Relaxed structures: amorphous In40Sn26Mg24Ga10 oxide

A learned potential made each cell by melting and quenching, and DFT then relaxed it at 0 K.

A cell of the glass, with its volume free (Ga4In16Mg10O60Sn10), relaxed in r2SCAN+rVV10:
100
Lattice="10.7979 0 0 0 10.7979 0 0 0 10.7979" pbc="T T T"
O 0.624 1.956 0.314
O 10.539 7.263 0.285
O 4.557 7.593 0.32
O 3.301 0.476 0.42
O 10.461 4.366 0.403
Mg 3.379 9.284 0.409
In 7.516 0.04 0.585
Sn 3.625 5.637 0.698
O 7.365 6.876 0.886
Mg 0.19 9.062 1.043
O 2.726 3.715 1.124
O 8.988 9.402 1.104
O 5.914 1.549 1.236
O 8.759 1.654 1.18
O 7.712 4.321 1.294
Ga 6.012 7.95 1.515
Mg 10.416 5.838 1.595
O 6.005 9.751 1.558
Mg 2.445 1.686 1.691
O 0.948 0.041 1.827
Sn 10.429 1.571 2.361
O 3.406 8.985 2.385
In 7.148 2.764 2.5
O 3.998 5.698 2.624
O 1.166 5.803 2.747
Mg 7.443 5.86 2.668
Mg 2.364 4.358 2.994
O 0.161 8.482 2.998
Mg 9.068 9.129 3.128
O 1.229 2.571 3.177
In 5.128 10.778 3.161
O 3.323 0.937 3.336
O 9.309 6.143 3.342
O 6.205 7.393 3.291
O 9.573 0.161 3.431
In 1.832 9.804 3.417
O 9.094 2.683 3.679
In 4.085 7.518 3.71
O 6.61 1.283 3.9
O 6.894 4.449 3.991
Sn 0.367 6.885 4.212
O 3.444 3.655 4.471
In 9.05 4.475 4.746
O 2.213 7.644 4.745
O 7.922 9.478 4.714
Sn 2.376 1.964 4.84
Sn 8.262 0.662 4.859
O 4.797 9.454 4.875
O 1.419 0.157 5.04
In 5.135 4.644 5.09
Mg 6.543 8.256 5.337
O 0.098 5.356 5.52
O 4.569 6.649 5.617
O 10.636 8.368 5.738
O 9.855 0.862 6.097
O 7.989 6.868 6.068
O 1.198 2.925 6.246
O 3.639 1.429 6.384
O 7.166 0.971 6.638
Sn 0.46 10.137 6.593
O 8.861 3.663 6.694
Sn 2.884 7.412 6.668
In 4.366 10.308 6.824
O 6.157 4.456 6.913
Ga 9.298 7.863 6.9
Ga 1.221 4.795 7.001
O 2.401 9.328 7.031
O 6.287 9.195 7.206
O 3.147 4.467 7.276
Sn 10.4 2.325 7.408
O 1.337 6.591 7.577
Ga 3.363 2.667 7.724
In 7.987 5.519 7.697
O 9.425 9.553 7.74
In 7.064 2.663 7.883
O 0.822 0.681 8.024
Sn 7.663 10.457 8.105
O 3.964 7.151 8.308
In 4.825 5.215 8.4
O 5.044 2.659 8.549
O 0.357 3.947 8.492
O 9.472 6.889 8.502
O 9.09 1.783 8.795
O 6.574 6.495 8.99
O 4.426 10.206 9.002
In 5.503 8.32 9.06
O 2.538 2.365 9.333
O 7.701 4.126 9.277
O 6.881 0.935 9.49
Mg 0.962 7.176 9.508
O 7.351 9.225 9.739
In 1.586 0.412 9.931
In 4.862 1.339 10.173
O 2.113 5.695 10.215
Sn 1.365 3.746 10.343
In 8.719 7.797 10.341
O 1.549 9.117 10.322
O 4.97 4.731 10.428
In 9.008 3.112 10.518
Mg 6.817 5.259 10.625

A cell of the glass, with its volume free (Ga4In16Mg9O61Sn11), relaxed in r2SCAN+rVV10:
101
Lattice="10.7827 0 0 0 10.7827 0 0 0 10.7827" pbc="T T T"
O 6.756 9.005 0.316
O 10.337 4.022 0.407
O 2.039 7.627 0.529
Sn 6.351 5.357 0.647
O 2.307 2.154 0.717
In 4.362 2.881 0.693
In 8.68 7.79 0.715
O 7.439 2.049 0.875
O 10.057 1.44 1.333
O 9.747 9.447 1.295
Ga 3.105 6.067 1.368
O 4.944 6.559 1.393
O 1.403 10.54 1.412
O 5.01 0.978 1.466
Ga 3.335 10.756 1.518
O 7.885 6.048 1.79
Mg 5.608 8.413 1.834
Mg 0.791 8.582 1.852
O 6.031 3.858 2.018
O 3.342 4.212 2.091
In 10 5.01 2.108
O 3.888 9.124 2.158
Sn 1.073 1.709 2.328
O 10.36 7.004 2.366
Mg 9.279 10.781 2.684
In 6.652 1.726 2.878
O 7.321 10.548 2.878
O 2.814 1.107 3.142
O 2.527 6.381 3.128
O 0.627 3.637 3.173
O 6.575 7.945 3.452
In 4.649 4.093 3.654
O 10.598 1.124 3.845
Sn 7.44 6.126 3.836
O 1.204 8.855 3.831
O 8.972 4.792 3.853
In 3.196 8.296 3.915
Ga 1.835 4.846 3.994
O 9.398 9.423 4.175
Ga 7.538 9.329 4.336
O 5.178 2.188 4.368
O 7.861 2.289 4.458
In 10.391 7.442 4.504
In 9.746 2.967 4.699
O 5.883 5.328 4.73
O 4.235 9.923 4.843
Sn 3.608 0.996 4.965
O 3.003 3.809 5.019
O 0.783 5.791 5.203
O 8.394 7.237 5.155
In 0.279 10.258 5.203
O 3.761 7.359 5.726
O 1.792 0.771 5.915
Mg 6.811 3.009 5.969
O 6.922 9.851 6.013
O 0.407 8.38 6.392
Mg 4.998 5.829 6.465
In 5.009 9.005 6.533
O 10.524 3.047 6.612
O 8.028 4.607 6.605
In 1.931 6.73 6.665
O 4.385 1.389 6.788
O 9.862 0.066 6.942
Mg 7.919 6.614 6.905
In 3.482 3.375 7.053
O 5.458 3.976 7.133
O 6.1 7.279 7.361
O 7.278 1.804 7.463
O 3.293 5.387 7.53
In 0.613 1.365 7.578
O 9.689 6.447 7.618
Sn 7.927 10.763 7.641
Sn 9.59 4.433 7.815
O 3.4 9.609 7.837
Sn 10.358 8.231 8.285
O 8.338 8.809 8.327
O 2.502 2.138 8.511
Sn 4.037 0.589 8.615
O 1.586 7.328 8.603
O 5.986 10.12 8.632
Mg 6.419 3.183 8.67
O 0.557 4.649 8.737
O 0.807 9.767 9.078
Sn 6.359 8.155 9.228
O 8.28 3.751 9.305
Mg 3.926 5.679 9.322
O 10.755 1.813 9.531
O 4.42 7.571 9.552
Sn 2.683 8.692 9.629
O 8.492 0.488 9.733
O 5.234 1.802 9.67
Mg 0.866 6.185 10.042
In 1.407 3.331 10.074
O 5.26 4.382 10.082
O 7.279 6.575 10.081
O 10.174 7.443 10.159
O 3.497 10.397 10.368
Sn 9.07 2.446 10.586
O 2.505 5.151 10.566
In 10.607 10.676 10.637
In 6.551 0.346 10.752

A cell of the glass, with its volume free (Ga4In16Mg10O60Sn10), relaxed in r2SCAN+rVV10:
100
Lattice="10.8246 0 0 0 10.8246 0 0 0 10.8246" pbc="T T T"
O 1.923 9.523 0.022
O 6.321 2.607 0.053
O 3.542 4.073 0.145
Sn 5.897 9.358 0.084
O 0.802 3.292 0.594
O 7.805 0.501 0.892
In 9.239 4.031 0.888
O 5.101 0.243 1.02
O 2.648 1.468 1.023
O 5.056 5.987 1.247
O 4.228 8.68 1.174
O 2.096 6.495 1.322
O 10.417 10.201 1.318
Sn 3.162 10.422 1.302
In 0.781 8.178 1.383
Sn 8.546 9.53 1.609
Sn 6.441 1.678 1.83
O 9.455 7.698 1.761
O 6.694 8.852 1.907
Mg 1.495 2.441 2.235
In 3.857 4.679 2.325
O 7.981 3.025 2.387
O 10.052 4.82 2.693
O 1.943 10.027 2.831
O 5.369 3.121 2.875
In 5.889 7.19 2.884
O 7.593 5.968 3.014
O 2.23 3.954 3.226
Ga 9.37 6.51 3.178
Mg 10.741 10.784 3.219
O 0.613 7.165 3.5
O 8.732 10.373 3.466
O 0.247 1.838 3.595
Ga 6.895 4.326 3.55
Mg 0.918 5.25 3.563
O 6.118 0.764 3.674
Mg 9.657 3.164 3.867
O 5.19 5.411 3.965
O 3.171 1.568 4.112
Ga 4.895 2.017 4.411
O 6.374 8.454 4.543
Sn 7.217 10.241 4.776
In 2.444 10.576 4.836
O 8.029 3.682 4.922
O 0.29 9.794 4.949
O 9.385 6.97 5.067
O 0.053 4.304 5.164
In 1.73 2.921 5.254
O 2.69 8.496 5.311
Sn 0.632 7.869 5.362
O 5.471 2.839 5.933
Mg 4.862 4.887 5.904
Mg 7.628 7.623 5.857
O 2.98 4.288 6.111
In 9.121 5.134 6.097
O 8.589 9.431 6.213
O 1.455 1.065 6.304
O 6.918 5.831 6.343
O 6.889 0.551 6.37
Mg 7.634 2.392 6.365
O 4.042 10.637 6.421
In 10.232 0.05 6.577
O 9.579 1.978 6.717
Sn 4.081 8.555 6.777
O 0.927 6.843 6.987
O 4.266 6.532 7.08
O 6.062 8.526 7.148
In 5.239 1.321 7.529
Mg 2.362 5.435 7.543
O 0.506 9.726 7.919
In 2.321 0.109 8.017
O 9.131 4.468 7.995
Sn 6.116 6.643 8.083
In 7.721 9.471 8.187
O 7.001 2.44 8.255
O 8.074 7.34 8.288
In 10.49 2.841 8.434
O 3.056 8.992 8.4
Mg 1.271 7.982 8.637
O 3.639 1.54 8.846
O 1.495 3.868 8.76
O 5.861 4.817 8.799
O 9.031 0.139 8.944
Ga 7.646 4.126 9.051
O 6.216 10.67 9.243
O 0.937 1.254 9.341
O 2.371 6.442 9.31
Sn 7.601 1.309 9.839
O 5.445 7.702 9.762
O 9.006 2.768 10.009
In 10.793 10.28 10.01
O 10.708 8.137 10.123
Sn 2.409 2.538 10.152
In 8.893 6.994 10.223
O 7.926 8.921 10.499
In 1.337 5.184 10.63
O 10.19 5.495 10.607
Mg 5.589 4.502 10.741
O 7.622 5.152 10.671
In 3.67 7.103 10.763

A cell of the glass, with its volume free (Ga4In16Mg9O59Sn10), relaxed in r2SCAN+rVV10:
98
Lattice="10.7189 0 0 0 10.7189 0 0 0 10.7189" pbc="T T T"
O 1.667 7.099 0.206
In 6.252 1.382 0.276
O 4.142 8.282 0.271
O 2.114 10.191 0.737
O 4.467 0.504 0.929
Ga 9.333 3.342 0.864
In 6.508 5.095 0.879
O 6.71 7.551 0.897
O 10.16 1.547 0.967
Sn 0.714 8.653 1.047
Mg 3.521 6.502 1.079
O 5.403 3.125 1.159
O 8.481 5.07 1.206
O 2.651 4.786 1.296
O 7.834 0.059 1.437
In 1.385 1.375 1.57
O 0.098 4.221 1.689
O 9.808 7.753 1.696
In 7.982 8.806 2.019
In 3.883 9.539 2.084
O 8.215 2.667 2.325
In 9.644 5.896 2.708
Mg 9.211 1.009 2.807
O 2.568 2.589 2.789
Ga 1.589 4.257 2.797
In 4.637 2.232 2.912
O 3.807 7.43 2.88
O 1.613 8.902 2.962
O 5.883 5.154 3.051
O 1.017 6.04 3.244
O 5.932 9.257 3.225
O 0.464 0.875 3.362
In 5.874 7.174 3.519
O 3.855 0.302 3.641
O 9.304 9.816 3.635
O 8.004 7.46 3.783
O 6.373 1.466 3.971
Sn 7.594 3.212 4.078
Sn 2.272 7.193 4.193
O 8.976 4.877 4.443
O 0.922 3.572 4.502
Sn 0.62 10 4.494
Sn 5.426 10.504 4.801
O 4.248 3.022 4.879
In 2.324 2.128 5.008
O 9.071 2.193 4.998
Mg 4.955 4.892 4.951
O 3.201 5.774 5.237
Sn 8.535 8.863 5.219
O 0.917 8.101 5.348
O 6.636 4.041 5.565
O 5.918 6.69 5.618
O 1.905 0.215 5.677
Sn 10.2 3.812 5.844
O 4.225 9.022 5.786
Mg 7.72 5.765 5.875
O 7.083 9.994 5.958
O 10.001 10.098 6.116
O 8.75 7.408 6.507
O 4.95 0.686 6.645
Mg 8.987 1.145 6.641
O 0.786 5.244 6.696
Ga 4.898 7.66 6.835
In 5.357 2.732 6.851
O 2.424 2.951 6.984
In 10.682 7.036 6.975
Mg 3.201 10.405 6.982
O 8.889 4.777 7.12
Sn 2.745 4.933 7.185
O 4.745 4.606 7.385
O 7.305 2.063 7.514
O 10.214 2.489 7.465
O 3.424 6.842 7.713
In 6.626 0.056 7.935
In 0.123 10.095 8.206
O 0.964 8.232 8.254
O 8.855 0.037 8.353
O 1.754 0.617 8.458
O 5.916 7.644 8.451
Mg 1.197 2.668 8.613
Sn 8.525 3.514 8.654
Mg 5.644 5.681 8.749
O 3.812 9.704 8.725
O 2.212 4.556 9.151
O 4.738 1.934 9.301
In 2.769 7.959 9.303
O 7.086 4.651 9.424
Sn 3.285 0.551 9.895
O 10.166 3.841 9.852
O 6.529 10.147 9.86
Ga 5.843 8.413 10.18
O 8.029 2.245 10.261
O 10.401 9.562 10.325
In 8.978 0.331 10.432
O 2.223 2.188 10.525
In 3.757 3.696 10.486
O 4.76 5.593 10.504
Mg 0.99 4.991 10.708

A cell of the glass, with its volume free (Ga4In16Mg10O62Sn11), relaxed in r2SCAN+rVV10:
103
Lattice="10.9042 0 0 0 10.9042 0 0 0 10.9042" pbc="T T T"
In 9.772 9.75 0.018
O 2.834 5.302 0.126
O 5.763 6.065 0.101
O 3.235 8.435 0.065
Mg 6.592 10.663 0.19
O 4.656 0.208 0.34
O 0.355 2.838 0.383
O 5.621 3.004 0.455
Mg 7.021 7.754 0.458
O 10.711 5.322 0.757
Sn 4.094 6.826 0.804
O 1.805 10.892 0.931
In 7.157 4.465 0.968
O 7.925 9.451 0.961
Sn 4.229 1.923 1.34
O 10.778 8.531 1.393
O 10.063 0.202 1.598
In 1.565 4.487 1.646
O 8.148 6.405 1.659
In 3.489 9.775 1.715
O 5.359 8.306 1.812
O 8.747 3.322 1.954
Sn 10.22 6.765 1.965
O 6.825 1.056 2.342
In 10.475 2.097 2.284
Mg 0.699 10.02 2.527
O 3.354 3.256 2.579
O 3.98 6.074 2.613
O 1.236 6.277 2.795
In 8.441 10.502 2.789
O 4.07 0.584 2.88
O 6.46 4.268 2.921
O 0.613 3.598 3.326
O 2.42 8.917 3.382
O 1.101 0.895 3.543
Sn 7.653 2.659 3.535
Mg 7.889 5.567 3.54
Ga 5.885 8.171 3.591
Mg 4.688 4.535 3.65
Ga 5.684 0.369 3.798
O 9.702 6.451 3.913
O 6.813 9.741 3.906
O 9.151 1.337 4.009
Sn 2.714 6.804 4.04
O 9.994 9.594 4.046
In 2.236 2.593 4.364
Mg 10.443 4.717 4.502
O 7.156 7.095 4.452
O 4.516 7.798 4.744
O 6.232 1.918 4.764
O 8.564 4.047 4.754
O 2.986 4.796 4.778
In 9.046 8.131 5.109
In 10.783 0.408 5.184
O 5.683 4.947 5.438
O 4.757 10.782 5.403
In 3.24 9.374 5.494
O 2.282 7.345 5.92
O 1.023 2.003 6.077
O 3.716 2.393 6.129
Ga 6.511 6.465 6.144
O 0.246 4.692 6.26
O 1.603 10.343 6.32
Sn 5.55 1.295 6.606
In 4.082 4.441 6.585
Mg 8.139 3.781 6.658
O 10.368 7.767 6.72
O 7.72 8.084 6.794
O 9.962 10.682 7.023
O 7.121 0.02 7.227
Mg 2.509 1.224 7.33
Ga 0.267 3.186 7.257
O 7.835 5.59 7.268
In 0.924 6.316 7.331
O 6.758 2.673 7.436
O 5.342 6.768 7.612
O 4.168 9.209 7.554
O 9.461 2.671 7.724
Mg 3.455 7.386 7.702
In 6.272 9.065 7.876
Sn 0.556 9.518 7.914
O 2.756 5.398 7.983
Sn 8.75 0.842 8.249
Sn 9.064 7.112 8.214
O 4.543 1.09 8.389
O 1.707 7.994 8.432
O 1.547 2.836 8.62
O 4.834 4.056 8.744
O 10.345 5.649 8.765
O 1.96 0.002 8.916
In 6.447 5.588 9.014
O 9.913 8.812 9.089
In 6.128 2.419 9.426
Sn 2.977 4.042 9.501
In 3.901 10.093 9.482
O 10.344 0.499 9.623
O 7.691 7.206 9.59
O 7.576 0.954 9.866
O 7.783 4.141 9.922
O 5.865 9.243 9.865
Mg 9.844 4.361 10.211
Sn 1.21 1.253 10.383
O 2.966 2.399 10.703

A cell of the glass, with its volume free (Ga4In16Mg10O60Sn10), relaxed in r2SCAN+rVV10:
100
Lattice="10.7866 0 0 0 10.7866 0 0 0 10.7866" pbc="T T T"
O 5.835 0.102 0.069
O 0.356 5.265 0.072
Mg 3.867 10.309 0.231
O 10.414 8.104 0.292
O 7.562 8.222 0.414
O 4.848 8.734 0.602
Mg 6.419 4.627 0.968
O 5.168 2.774 1.063
O 10.14 3.025 1.153
Sn 1.4 7.669 1.153
O 0.266 0.334 1.295
Sn 4.609 6.943 1.326
Sn 3.247 2.528 1.499
O 8.294 5.196 1.502
Sn 6.578 9.624 1.527
Sn 9.253 1.169 1.612
In 8.99 7.203 1.561
O 2.947 0.569 1.663
O 7.49 2.343 1.798
O 2.249 4.212 1.933
Ga 0.355 4.558 1.868
O 8.357 10.24 2.124
O 0.234 6.515 2.394
O 5.49 5.451 2.498
O 1.612 8.946 2.645
O 3.1 6.82 2.675
Ga 1.46 10.748 2.666
O 5.64 0.062 2.93
O 5.83 8.118 2.853
Mg 5.847 2.005 3.011
In 8.411 3.517 3.434
O 4.007 2.77 3.489
O 8.548 7.492 3.539
O 9.564 1.692 3.555
O 10.358 4.369 3.576
In 3.61 4.963 3.589
Sn 6.714 6.75 4.018
Mg 2.323 7.928 4.109
O 1.351 0.35 4.439
In 10.018 6.312 4.528
O 6.777 2.651 4.619
In 5.465 9.764 4.606
O 7.823 5.199 4.651
Mg 0.546 3.537 5.023
O 5.103 5.866 5.04
O 2.344 4.363 5.141
In 9.912 0.575 5.238
O 3.668 8.833 5.206
O 1.06 7.159 5.368
Mg 3.56 2.827 5.466
O 6.528 8.236 5.548
O 9.851 9.36 5.534
Mg 6.274 4.304 5.6
In 2.681 10.557 6.037
O 10.589 2.238 6.18
O 10.55 4.95 6.208
O 5.144 0.195 6.35
O 9.114 7.091 6.531
O 8.205 0.464 6.642
Mg 6.753 1.904 6.581
In 4.774 7.3 6.627
Mg 8.113 8.933 6.59
O 2.604 1.668 6.656
Mg 1.679 5.483 6.746
O 4.938 3.313 6.807
Sn 0.154 8.289 6.798
O 7.431 3.97 7.154
Sn 8.946 5.228 7.397
O 1.743 9.355 7.413
O 3.182 6.429 7.586
O 6.32 6.392 7.773
Ga 0.241 2.682 7.878
O 1.72 3.825 8.083
O 9.728 9.027 8.346
Sn 5.4 10.503 8.341
In 3.478 2.421 8.372
O 0.685 6.966 8.362
O 4.648 8.621 8.428
O 7.146 9.459 8.415
In 5.8 4.531 8.527
In 8.879 0.166 8.614
O 6.254 1.545 8.596
O 9.732 3.775 8.612
O 0.071 1.03 8.74
In 2.64 8.008 8.879
O 3.663 0.44 9.192
O 8.681 6.233 9.272
Ga 10.02 7.51 9.407
In 6.605 7.604 9.457
O 4.103 4 9.56
In 2.147 4.698 9.976
O 7.109 3.783 10.095
In 1.307 0.483 10.256
O 8.506 1.094 10.43
O 2.196 2.429 10.527
In 9.194 4.282 10.524
O 2.106 9.293 10.543
Sn 6.638 1.905 10.607
O 5.653 6.099 10.628
O 2.79 6.699 10.776
